Relaxed structures from a DFT study of interstitial He at the antiphase boundary on (110) in GaAs (F-43m); after sliding sideways from the ideal structure

They can include metastable forms, forms that only their symmetry keeps from distorting, and reference structures, such as a clean host or a free molecule. Many lattices were held, and may come from another functional. Learned potentials proposed many of the starting structures, and made any amorphous part.

A periodic cell with the fault and a point defect at one site (108 As, 108 Ga and 1 He atoms), relaxed in r2SCAN:
217
Lattice="0 11.3437 0 -12.0318 0 0 0 0 36.1827" pbc="T T T"
As -4.012 10.087 0.95
He -10.03 0.176 0.962
Ga -10.027 3.007 0.963
Ga -6.018 2.996 0.963
Ga -2.005 2.997 0.963
As -8.019 4.42 0.952
As -4.012 4.412 0.951
As -0.003 4.419 0.951
Ga -5.994 8.647 0.963
Ga -2.029 8.647 0.964
Ga -10.028 8.662 0.965
As -7.983 10.058 0.951
As -0.042 10.059 0.953
Ga -8.017 0.16 2.958
Ga -4.012 0.16 2.952
Ga -0.007 0.161 2.96
As -10.028 1.609 3.022
As -6.015 1.579 2.979
As -2.009 1.58 2.98
Ga -8.021 5.832 2.954
Ga -4.012 5.821 2.958
Ga -0.003 5.832 2.955
As -10.028 7.247 2.981
As -6.012 7.243 2.984
As -2.013 7.243 2.984
Ga -10.028 3.04 5.01
Ga -6.018 3.016 4.983
Ga -2.007 3.017 4.983
As -8.017 4.437 4.963
As -4.013 4.425 4.962
As -0.008 4.437 4.963
Ga -10.028 8.691 4.98
Ga -6.016 8.69 4.982
Ga -2.009 8.689 4.983
As -8.021 10.1 4.96
As -4.012 10.102 4.955
As -0.004 10.1 4.961
As -6.018 1.497 6.95
As -10.029 1.501 6.959
As -2.006 1.497 6.95
As -10.029 7.172 6.95
As -6.015 7.172 6.952
As -2.008 7.172 6.953
Ga -8.024 0.043 7.056
Ga -4.012 0.043 7.053
Ga -0.001 0.041 7.059
Ga -8.021 5.72 7.059
Ga -4.012 5.715 7.057
Ga -0.004 5.718 7.061
Ga -8.022 4.215 8.948
Ga -4.012 4.213 8.947
Ga -8.023 9.887 8.948
Ga -4.012 9.888 8.946
Ga -0.002 4.215 8.951
Ga -0.001 9.887 8.952
As -10.028 2.76 9.061
As -6.018 2.758 9.053
As -2.006 2.757 9.053
As -10.028 8.43 9.054
As -6.017 8.432 9.055
As -2.007 8.432 9.055
Ga -10.027 1.237 11.025
Ga -6.018 1.238 11.021
Ga -2.008 1.238 11.021
As -8.021 5.498 11.046
As -4.012 5.498 11.045
As -0.002 5.5 11.047
Ga -10.027 6.909 11.021
Ga -6.017 6.91 11.021
Ga -2.008 6.91 11.021
As -8.022 11.17 11.046
As -4.012 11.171 11.045
As -0.001 11.172 11.048
As -10.026 2.679 13.023
As -6.016 2.677 13.021
As -2.006 2.678 13.022
Ga -8.021 4.096 13.048
Ga -4.011 4.095 13.047
Ga -0.001 4.095 13.048
As -6.016 8.349 13.021
As -10.026 8.35 13.021
As -2.006 8.35 13.021
Ga -8.021 9.767 13.048
Ga -4.011 9.767 13.047
Ga 0 9.766 13.048
Ga -10.026 1.259 15.035
Ga -6.015 1.257 15.034
Ga -2.004 1.259 15.035
As -8.021 5.514 15.045
As -4.009 5.513 15.045
As 0 5.514 15.045
Ga -10.026 6.931 15.034
Ga -6.014 6.929 15.034
Ga -2.005 6.931 15.034
As -8.021 11.186 15.045
As -4.009 11.184 15.045
As 0.001 11.185 15.045
As -10.025 2.677 17.045
As -6.014 2.676 17.043
As -2.004 2.677 17.044
Ga -8.019 4.095 17.043
Ga -4.01 4.095 17.044
Ga 0.001 4.095 17.044
As -10.025 8.349 17.044
As -6.014 8.348 17.043
As -2.004 8.349 17.044
Ga -8.019 9.766 17.043
Ga -4.01 9.766 17.044
Ga 0.001 9.766 17.044
As -12.03 5.512 19.043
As -8.019 5.513 19.042
As -4.009 5.513 19.043
As -12.03 11.184 19.043
As -8.019 11.184 19.042
As -4.009 11.185 19.043
Ga -10.025 1.257 19.054
Ga -6.014 1.257 19.053
Ga -2.003 1.257 19.054
Ga -10.025 6.929 19.054
Ga -6.014 6.929 19.054
Ga -2.003 6.929 19.054
Ga -12.03 4.092 21.04
Ga -8.019 4.093 21.039
Ga -4.009 4.092 21.039
Ga -12.03 9.764 21.04
Ga -8.019 9.764 21.039
Ga -4.009 9.764 21.039
As -10.024 2.676 21.066
As -6.014 2.675 21.066
As -2.004 2.676 21.067
As -10.024 8.347 21.067
As -6.014 8.347 21.066
As -2.004 8.347 21.067
As -12.03 5.495 23.043
As -8.021 5.495 23.041
As -4.009 5.495 23.041
As -8.02 11.167 23.041
As -4.009 11.167 23.041
As 0.001 11.167 23.042
Ga -10.025 1.234 23.064
Ga -6.015 1.234 23.065
Ga -2.004 1.234 23.066
Ga -10.026 6.906 23.066
Ga -6.015 6.906 23.065
Ga -2.004 6.906 23.066
As -10.026 2.755 25.03
As -6.016 2.754 25.032
As -2.004 2.755 25.033
As -10.027 8.426 25.033
As -6.015 8.426 25.031
As -2.004 8.426 25.033
Ga -8.021 4.21 25.137
Ga -4.01 4.21 25.137
Ga 0.001 4.212 25.141
Ga -8.021 9.881 25.137
Ga -4.01 9.881 25.137
Ga 0 9.883 25.14
Ga -8.02 0.039 27.028
Ga -4.01 0.04 27.027
Ga 0.001 0.04 27.032
Ga -8.021 5.712 27.028
Ga -4.01 5.711 27.028
Ga 0 5.712 27.032
As -10.026 1.496 27.132
As -6.015 1.495 27.135
As -2.005 1.496 27.137
As -10.026 7.168 27.137
As -6.015 7.167 27.135
As -2.005 7.168 27.137
Ga -10.025 3.019 29.095
Ga -6.016 3.017 29.102
Ga -2.005 3.017 29.104
As -8.02 4.43 29.126
As -4.01 4.427 29.126
As 0 4.428 29.129
Ga -10.026 8.688 29.104
Ga -6.015 8.69 29.101
Ga -2.006 8.69 29.103
As -8.021 10.1 29.126
As -4.011 10.101 29.126
As 0.001 10.099 29.128
Ga -12.03 0.159 31.13
Ga -8.021 0.158 31.129
Ga -4.011 0.159 31.13
As -10.026 1.578 31.091
As -6.017 1.576 31.102
As -2.004 1.575 31.104
Ga -8.017 5.837 31.126
Ga -4.011 5.83 31.128
Ga -0.002 5.836 31.129
As -10.026 7.25 31.106
As -6.012 7.252 31.102
As -2.008 7.25 31.104
Ga -10.025 3.017 33.087
Ga -6.017 2.995 33.115
Ga -2.004 2.994 33.117
As -8.016 4.423 33.124
As -4.011 4.409 33.125
As -0.004 4.42 33.126
Ga -10.027 8.668 33.121
Ga -6.014 8.669 33.118
Ga -2.007 8.667 33.119
As -8.02 10.085 33.128
As -4.01 10.087 33.131
As -0.002 10.085 33.129
Ga -8.017 0.161 35.127
Ga -4.011 0.161 35.13
Ga -0.004 0.161 35.127
As -10.026 1.612 35.088
As -6.015 1.581 35.13
As -2.007 1.581 35.131
Ga -8.02 5.832 35.131
Ga -4.012 5.821 35.126
Ga -0.001 5.833 35.131
As -10.027 7.249 35.132
As -6.011 7.245 35.126
As -2.012 7.244 35.127

A periodic cell with the fault and a point defect at one site (108 As, 108 Ga and 1 He atoms), relaxed in r2SCAN:
217
Lattice="0 11.3437 0 -12.0318 0 0 0 0 36.1827" pbc="T T T"
As -4.015 10.085 0.95
Ga -10.03 2.997 0.962
Ga -6.019 2.997 0.962
Ga -2.009 2.997 0.962
As -8.025 4.414 0.95
As -4.015 4.414 0.95
As -0.004 4.414 0.951
Ga -10.03 8.669 0.962
Ga -6.02 8.669 0.962
Ga -2.009 8.669 0.962
As -8.025 10.086 0.95
As -0.004 10.086 0.951
Ga -8.025 0.161 2.948
Ga -4.015 0.161 2.947
Ga -0.004 0.162 2.949
Ga -8.025 5.832 2.947
Ga -4.015 5.832 2.948
Ga -0.004 5.834 2.949
As -10.03 1.579 2.975
As -6.02 1.578 2.974
As -2.01 1.578 2.975
As -6.02 7.25 2.974
As -10.03 7.25 2.975
As -2.01 7.25 2.975
As -8.025 4.43 4.95
As -8.025 10.102 4.95
As -4.015 10.102 4.95
Ga -10.031 3.02 4.975
Ga -6.02 3.019 4.974
Ga -2.01 3.02 4.974
As -4.015 4.43 4.951
As -0.005 4.43 4.951
Ga -10.031 8.692 4.973
Ga -6.02 8.691 4.974
Ga -2.009 8.692 4.975
As -0.004 10.103 4.951
As -10.03 1.499 6.942
As -6.019 1.499 6.941
As -2.008 1.499 6.942
As -10.03 7.171 6.939
As -6.02 7.171 6.941
As -2.008 7.172 6.942
Ga -8.024 0.044 7.047
Ga -4.014 0.044 7.046
Ga -0.003 0.043 7.05
Ga -8.025 5.715 7.046
Ga -4.014 5.717 7.047
Ga -0.003 5.714 7.048
Ga -8.023 4.215 8.937
Ga -4.012 4.217 8.938
Ga -0.001 4.214 8.939
Ga -8.022 9.887 8.937
Ga -4.012 9.886 8.937
Ga -0.003 9.886 8.941
As -10.028 2.759 9.045
As -6.017 2.761 9.043
As -2.008 2.76 9.044
As -10.028 8.431 9.041
As -6.018 8.431 9.044
As -2.008 8.43 9.045
Ga -10.026 1.241 11.016
Ga -6.014 1.24 11.009
Ga -2.008 1.24 11.011
As -8.02 5.497 11.035
As -4.011 5.498 11.038
As 0 5.497 11.036
Ga -10.026 6.906 11.002
Ga -6.016 6.909 11.01
Ga -2.005 6.909 11.012
As -8.019 11.175 11.033
As -4.011 11.171 11.034
As -0.002 11.175 11.036
As -10.025 2.68 13.017
As -6.013 2.676 13.012
As -2.005 2.677 13.013
Ga -8.017 4.096 13.04
Ga -4.01 4.095 13.041
Ga -0.001 4.096 13.041
As -6.015 8.348 13.011
As -2.005 8.349 13.012
As -10.025 8.367 12.988
Ga -8.013 9.774 13.035
Ga -4.01 9.764 13.035
Ga -0.005 9.774 13.037
Ga -10.024 1.257 15.03
Ga -6.009 1.251 15.021
Ga -2.007 1.251 15.021
As -8.013 5.513 15.034
As -4.007 5.513 15.04
As -0.003 5.513 15.035
Ga -6.013 6.928 15.025
Ga -2.002 6.93 15.026
Ga -10.024 6.959 14.99
As -12.03 11.184 15.04
As -8.018 11.184 15.038
As -4.008 11.174 15.037
As -10.024 2.667 17.042
As -5.992 2.657 17.042
As -2.025 2.656 17.041
Ga -7.983 4.068 17.041
Ga -4.009 4.1 17.042
Ga -0.035 4.068 17.042
He -10.025 5.523 17.04
As -6.015 8.344 17.041
As -1.999 8.345 17.043
As -10.022 8.358 17.042
Ga -12.027 9.769 17.043
Ga -8.017 9.77 17.041
Ga -4.007 9.758 17.041
As -8.012 5.512 19.048
As -4.008 5.513 19.044
As -12.029 11.183 19.046
As -8.016 11.184 19.044
As -4.007 11.174 19.045
Ga -10.023 1.256 19.054
Ga -6.008 1.251 19.062
Ga -2.006 1.251 19.062
As -0.003 5.511 19.05
Ga -6.013 6.929 19.058
Ga -2.002 6.928 19.058
Ga -10.024 6.957 19.094
Ga -8.015 4.096 21.043
Ga -4.008 4.094 21.042
Ga 0.001 4.095 21.046
Ga -8.01 9.773 21.047
Ga -4.007 9.763 21.047
Ga -0.004 9.772 21.049
As -10.023 2.678 21.067
As -6.011 2.676 21.071
As -2.004 2.675 21.071
As -6.012 8.348 21.072
As -2.003 8.347 21.072
As -10.023 8.366 21.096
As -8.018 5.495 23.049
As -4.007 5.497 23.046
As -8.018 11.173 23.049
As -4.008 11.169 23.048
Ga -10.024 1.24 23.068
Ga -6.012 1.238 23.074
Ga -2.005 1.238 23.074
As -12.029 5.495 23.051
Ga -10.023 6.905 23.082
Ga -6.013 6.907 23.072
Ga -2.002 6.907 23.073
As 0.001 11.173 23.051
As -10.025 2.757 25.039
As -6.013 2.758 25.04
As -2.003 2.758 25.04
As -10.025 8.429 25.044
As -6.014 8.428 25.039
As -2.003 8.428 25.04
Ga -12.029 4.214 25.149
Ga -8.019 4.212 25.146
Ga -4.008 4.214 25.145
Ga -12.031 9.886 25.148
Ga -8.019 9.884 25.144
Ga -4.008 9.884 25.145
Ga -8.02 0.041 27.036
Ga -4.009 0.041 27.036
Ga 0.001 0.041 27.04
Ga -8.02 5.713 27.037
Ga -4.01 5.715 27.035
Ga 0.001 5.713 27.041
As -10.025 1.497 27.142
As -6.014 1.497 27.142
As -2.004 1.497 27.143
As -10.025 7.169 27.146
As -6.015 7.17 27.143
As -2.004 7.17 27.144
Ga -10.026 3.017 29.11
Ga -6.016 3.017 29.11
Ga -2.007 3.018 29.111
As -8.021 4.428 29.135
As -4.012 4.429 29.133
As 0 4.427 29.137
Ga -10.026 8.69 29.113
Ga -6.016 8.69 29.111
Ga -2.006 8.69 29.111
As -8.021 10.101 29.134
As -4.012 10.101 29.134
As 0 10.1 29.137
Ga -8.022 0.159 31.137
Ga -4.012 0.16 31.137
Ga -0.001 0.16 31.138
As -10.027 1.577 31.111
As -6.017 1.577 31.11
As -2.007 1.577 31.111
Ga -8.022 5.831 31.137
Ga -4.012 5.831 31.136
Ga -0.001 5.832 31.138
As -10.027 7.248 31.112
As -6.018 7.249 31.11
As -2.007 7.249 31.111
Ga -10.029 2.996 33.124
Ga -6.018 2.997 33.123
Ga -2.007 2.995 33.124
As -8.024 4.413 33.135
As -4.013 4.413 33.135
As -0.003 4.413 33.136
Ga -10.029 8.668 33.125
Ga -6.019 8.669 33.123
Ga -2.007 8.667 33.124
As -8.024 10.085 33.135
As -4.013 10.085 33.135
As -0.003 10.085 33.136
Ga -8.024 0.16 35.134
Ga -4.014 0.16 35.133
Ga -0.003 0.16 35.135
As -10.029 1.578 35.135
As -6.019 1.579 35.134
As -2.009 1.578 35.135
Ga -8.024 5.832 35.134
Ga -4.014 5.832 35.133
Ga -0.003 5.832 35.135
As -10.029 7.25 35.135
As -2.008 7.249 35.135
As -6.019 7.25 35.134
